Tetragonal Ba8AgAs5 from first principles

The starting structure is a guess, made by putting other elements into another crystal's structure, and relaxing or resizing it with learned potentials.

How was it computed?
The geometry is from r2SCAN (our DFT code, 500 eV cutoff) under symmetry constraints. Values from PBEsol (our DFT code) and the machine-learned potential SevenNet-l3i5 follow a separate relaxation.

Computing times, on virtual CPUs of a shared AMD EPYC server
Method | k-points | One run
r2SCAN (our DFT code) | 4×4×4 | 65 s on 2 CPUs
r2SCAN (VASP) | 4×4×4 | not given
PBEsol (our DFT code) | 4×4×4 | 63 s on 1 CPU
r2SCAN+D3(BJ) (VASP) | 4×4×4 | not given
MS1 (VASP) | 4×4×4 | not given
B1WC (VASP) | 2×2×2 | not given
HSE06 (VASP) | 2×2×2 | not given
SevenNet-l3i5 | n/a | under 1 s on 1 CPU
One run is the wall time to compute the 14-atom cell from scratch, at fixed geometry with those k-points, plus any analysis of its bands, orbitals and charges, which differs between methods.

What does the calculation predict?
Method | Formation energy (eV/atom) | Bulk modulus (GPa) | Shear modulus (GPa)
r2SCAN | −1.237 | n/a | n/a
PBEsol | −1.020 | 30 | 18
SevenNet-l3i5 | −1.027 | 21 | 12

What is known of its stability?
At 0 K, PBEsol finds no imaginary vibration at the zone centre.

Where are the atoms?
The crystal is tetragonal (I-4). Its primitive cell in extended XYZ format, in Å:
14
Lattice="-5.0327 -5.0327 4.9903 5.0327 5.0327 4.9903 -5.0327 5.0327 -4.9903" pbc="T T T"
As -5.033 0 2.495
As -2.563 1.332 6.253
As 1.332 2.563 3.728
As -2.469 3.701 1.262
As -6.364 2.469 -1.262
Ag 0 0 0
Ba -1.91 0.673 3.149
Ba 0.673 1.91 6.832
Ba -3.123 4.359 -1.842
Ba -5.706 3.123 1.842
Ba -3.358 0.789 -0.582
Ba -4.244 -1.675 5.572
Ba -1.675 4.244 4.409
Ba -0.789 6.708 0.582